Relaxed surfaces of WSe2MoS2 (P-6m2)

Miller indices refer to the conventional cell with roughly a = 3.2 Å, c = 12.4 Å. A slab's termination, or an adsorbate's site, needn't be the most stable one. Unless it was free, the lattice is the bulk crystal's, which may come from another functional.

A (0001) slab (1 Mo, 2 S, 2 Se and 1 W atoms), relaxed in r2SCAN+rVV10 with the first 2 atoms held:
6
Lattice="3.2395 0 0 -1.6197 2.8055 0 0 0 24.4219" pbc="T T F"
Se 1.62 0.935 10.744
S 0 0 13.982
Se 1.62 0.935 7.37
W 0 1.87 9.057
Mo 0 1.87 15.517
S 0 0 17.052

A (11-28) slab (20 Mo, 40 S, 40 Se and 20 W atoms), relaxed in r2SCAN+rVV10:
120
Lattice="11.2218 0 0 0 18.2987 0 0 0 26.2782" pbc="T T F"
Se 4.022 0.916 6.806
S 10.99 9.692 7.127
Se 9.567 0.535 7.185
Se 0.978 16.092 7.238
Se 6.579 16.843 7.419
S 5.397 9.387 7.458
S 2.776 6.807 7.57
S 8.431 7.555 7.741
W 2.164 18.149 7.75
Mo 1.624 8.775 7.95
Se 3.752 14.911 8.398
Se 9.379 14.98 8.386
W 4.268 17.28 8.582
W 10.374 17.269 8.588
S 0.019 5.693 8.652
S 5.588 5.761 8.653
Mo 4.61 7.928 8.766
Mo 10.708 7.933 8.765
Se 6.566 0.146 9.132
S 8.443 8.963 9.237
Se 0.942 13.715 9.639
Se 6.582 13.8 9.591
W 1.879 16.046 9.735
W 7.574 16.105 9.703
Se 0.98 0.241 9.825
S 2.808 4.538 9.845
S 8.379 4.637 9.782
Mo 7.397 6.807 9.849
Mo 1.872 6.733 9.895
S 2.774 9.059 9.926
Se 3.784 12.587 10.778
Se 9.367 12.59 10.78
W 4.699 14.959 10.79
W 10.308 14.951 10.801
S 5.605 3.466 10.923
S 11.176 3.483 10.919
Mo 4.643 5.675 10.928
Mo 10.238 5.706 10.9
S 5.582 7.95 10.929
Se 3.739 17.337 10.941
Se 9.382 17.362 10.876
S 0.032 7.943 10.991
Se 0.953 11.393 11.943
Se 6.578 11.391 11.937
S 2.796 2.337 12.034
S 8.392 2.336 12.027
Mo 1.844 4.533 12.039
Mo 7.469 4.558 12.023
S 8.385 6.793 12.01
W 1.884 13.736 11.983
W 7.478 13.758 11.969
Se 6.572 16.127 11.997
S 2.807 6.719 12.083
Se 0.943 16.069 12.061
S 5.607 1.206 13.142
Mo 4.666 3.414 13.139
Mo 10.248 3.414 13.139
S 5.607 5.623 13.136
S 11.183 5.623 13.118
Se 3.779 10.218 13.125
Se 9.364 10.214 13.115
W 4.708 12.564 13.139
W 10.297 12.564 13.139
S 11.183 1.206 13.16
Se 3.779 14.91 13.154
Se 9.364 14.914 13.163
S 2.807 0.11 14.196
Mo 1.844 2.296 14.239
S 2.796 4.492 14.244
Se 0.943 9.059 14.217
S 8.385 0.036 14.269
Mo 7.469 2.271 14.255
S 8.392 4.493 14.251
Se 6.572 9.001 14.282
W 1.884 11.392 14.295
W 7.478 11.37 14.309
Se 0.953 13.734 14.335
Se 6.578 13.737 14.342
Se 3.739 7.791 15.338
S 0.032 17.185 15.287
S 5.582 17.178 15.349
Mo 10.238 1.122 15.378
Mo 4.643 1.154 15.351
S 11.176 3.346 15.359
S 5.605 3.363 15.356
Se 9.382 7.766 15.402
W 4.699 10.169 15.488
W 10.308 10.177 15.477
Se 3.784 12.54 15.501
Se 9.367 12.537 15.498
Mo 7.397 0.022 16.429
Mo 1.872 0.096 16.383
S 2.808 2.291 16.434
S 2.774 16.069 16.353
S 8.379 2.192 16.496
Se 0.98 6.588 16.454
W 1.879 9.082 16.543
W 7.574 9.022 16.575
Se 0.942 11.413 16.639
Se 6.582 11.328 16.688
S 8.443 16.165 17.041
Se 6.566 6.683 17.146
Mo 4.61 17.2 17.512
Mo 10.708 17.195 17.513
S 0.019 1.136 17.627
S 5.588 1.068 17.625
W 4.268 7.847 17.697
W 10.374 7.859 17.69
Se 9.379 10.148 17.892
Se 3.752 10.216 17.88
Mo 1.624 16.352 18.328
W 2.164 6.979 18.528
S 8.431 17.572 18.537
S 2.776 0.022 18.708
S 5.397 15.741 18.82
Se 6.579 8.285 18.86
Se 0.978 9.035 19.04
Se 9.567 6.294 19.093
S 10.99 15.436 19.152
Se 4.022 5.913 19.473

A (10-14) slab (12 Mo, 24 S, 24 Se and 12 W atoms), relaxed in r2SCAN+rVV10 with the first 26 atoms held:
72
Lattice="6.4789 0 0 0 17.1134 0 0 0 27.4486" pbc="T T F"
S 0 0.039 11.606
S 3.239 0.039 11.606
Se 0 7.255 12.919
Se 3.239 7.255 12.919
Se 1.62 11.642 13.013
Se 4.859 11.642 13.013
Mo 1.62 0.585 13.319
Mo 4.859 0.585 13.319
W 1.62 9.142 13.319
W 4.859 9.142 13.319
S 0 2.357 13.619
S 3.239 2.357 13.619
S 1.62 15.313 13.724
S 4.859 15.313 13.724
Se 1.62 5.415 15.037
Se 4.859 5.415 15.037
Se 0 9.802 15.131
Se 3.239 9.802 15.131
W 0 7.302 15.437
W 3.239 7.302 15.437
Mo 0 15.859 15.437
Mo 3.239 15.859 15.437
S 1.62 0.517 15.737
S 4.859 0.517 15.737
S 0 13.473 15.842
S 3.239 13.473 15.842
S 0 3.675 7.527
Se 1.365 14.565 7.538
Se 5.114 14.565 7.538
S 3.239 5.545 8.332
Se 0 11.065 8.551
Se 3.239 11.179 8.598
Mo 1.555 4.232 9.194
Mo 4.923 4.232 9.194
W 1.508 12.925 9.179
W 4.971 12.925 9.179
S 1.632 1.871 9.514
S 4.847 1.871 9.514
S 0 5.964 9.565
Se 1.623 9.175 10.777
Se 4.855 9.175 10.777
Se 3.239 13.627 10.87
Se 0 13.673 10.981
Mo 0 2.386 11.243
Mo 3.239 2.416 11.226
W 0 11.072 11.164
W 3.239 11.063 11.183
S 1.618 4.178 11.556
S 4.861 4.178 11.556
Se 0 3.404 17.06
Se 3.239 3.404 17.06
Se 1.62 7.88 17.292
Se 4.859 7.88 17.292
Mo 1.61 14.077 17.527
Mo 4.869 14.077 17.527
W 1.62 5.357 17.573
W 4.859 5.357 17.573
S 0 15.848 17.833
S 3.239 15.846 17.838
S 1.614 11.67 17.928
S 4.864 11.67 17.928
W 0 3.487 19.427
W 3.239 3.487 19.427
Se 0 5.929 19.468
Se 3.239 5.929 19.468
Mo 3.239 12.395 19.495
Mo 0 12.326 19.564
S 1.609 14.057 19.962
S 4.87 14.057 19.962
Se 1.62 1.847 20.214
Se 4.859 1.847 20.214
S 0 10.892 21.156

A (10-12) slab (10 Mo, 20 S, 20 Se and 10 W atoms), relaxed in r2SCAN+rVV10 with the first 18 atoms held:
60
Lattice="6.4789 0 0 0 14.0862 0 0 0 27.6064" pbc="T T F"
S 0 2.283 12.091
S 3.239 2.283 12.091
Se 0 12.653 12.517
Se 3.239 12.653 12.517
S 0 5.098 13.314
S 3.239 5.098 13.314
Mo 1.62 3.318 13.56
Mo 4.859 3.318 13.56
W 0 10.361 13.56
W 3.239 10.361 13.56
Se 1.62 8.442 13.746
Se 4.859 8.442 13.746
S 1.62 1.165 14.664
S 4.859 1.165 14.664
Se 1.62 11.536 15.09
Se 4.859 11.536 15.09
S 1.62 3.981 15.887
S 4.859 3.981 15.887
Se 1.619 13.51 6.655
S 0.008 6.347 6.993
S 3.244 6.118 7.503
Se 4.858 10.911 8.364
W 0.241 12.636 8.504
W 2.997 12.637 8.504
Se 1.619 10.571 8.563
Mo 1.34 5.521 8.683
Mo 5.149 5.53 8.685
S 1.6 3.386 9.481
S 4.884 3.397 9.478
Se 4.859 13.891 9.701
Se 1.619 13.954 10.088
S 1.6 6.281 10.818
S 4.883 6.284 10.821
W 1.62 11.56 10.893
W 4.859 11.569 10.916
Mo 3.241 4.442 11.007
Mo 0.002 4.42 11.053
Se 3.264 9.641 11.135
Se 6.454 9.641 11.135
Mo 0 2.219 16.081
Mo 3.241 2.213 16.093
W 4.858 9.24 16.144
W 1.618 9.225 16.173
Se 0.004 7.288 16.366
Se 3.232 7.289 16.365
S 6.478 14.037 17.116
S 3.243 0.038 17.254
Se 0.005 10.383 17.741
Se 3.231 10.384 17.74
S 3.238 2.791 18.489
S 0.008 2.957 18.464
Mo 1.467 1.095 18.564
Mo 5.016 1.103 18.565
W 3.256 8.089 18.716
W 6.453 8.087 18.717
Se 4.853 6.188 18.973
Se 1.616 7.299 20.317
Se 4.855 9.19 20.293
S 1.583 0.187 20.46
S 4.899 0.195 20.46

A (10-12) slab (10 Mo, 20 S, 20 Se and 10 W atoms), relaxed in r2SCAN+rVV10 with the first 18 atoms held:
60
Lattice="6.4789 0 0 0 14.0862 0 0 0 27.6064" pbc="T T F"
S 0 2.283 12.091
S 3.239 2.283 12.091
Se 0 12.653 12.517
Se 3.239 12.653 12.517
S 0 5.098 13.314
S 3.239 5.098 13.314
Mo 1.62 3.318 13.56
Mo 4.859 3.318 13.56
W 0 10.361 13.56
W 3.239 10.361 13.56
Se 1.62 8.442 13.746
Se 4.859 8.442 13.746
S 1.62 1.165 14.664
S 4.859 1.165 14.664
Se 1.62 11.536 15.09
Se 4.859 11.536 15.09
S 1.62 3.981 15.887
S 4.859 3.981 15.887
Se 1.621 13.521 6.648
S 0.001 5.28 7.057
S 3.239 6.941 7.85
Se 4.861 10.912 8.372
W 0.24 12.643 8.495
W 3.001 12.641 8.495
Se 1.619 10.581 8.559
Mo 1.624 5.522 8.663
Mo 4.858 5.527 8.664
S 1.659 3.384 9.512
S 4.818 3.391 9.512
Se 4.86 13.885 9.707
Se 1.621 13.948 10.082
S 1.578 6.26 10.83
S 4.9 6.261 10.832
W 1.62 11.555 10.899
W 4.859 11.566 10.916
Mo 0 4.415 11.019
Mo 3.239 4.447 11.035
Se 3.264 9.635 11.134
Se 6.455 9.637 11.134
Mo 0 2.22 16.08
Mo 3.241 2.215 16.09
W 4.857 9.241 16.144
W 1.618 9.225 16.175
Se 0.003 7.29 16.37
Se 3.233 7.29 16.369
S 6.478 14.04 17.117
S 3.243 0.04 17.252
Se 0.003 10.383 17.74
Se 3.232 10.385 17.739
S 3.237 2.797 18.486
S 0.008 2.96 18.463
Mo 1.469 1.098 18.563
Mo 5.013 1.108 18.564
W 3.264 8.09 18.722
W 6.445 8.089 18.724
Se 4.852 6.184 18.98
Se 1.615 7.302 20.315
Se 4.855 9.192 20.303
S 1.582 0.191 20.459
S 4.902 0.199 20.459
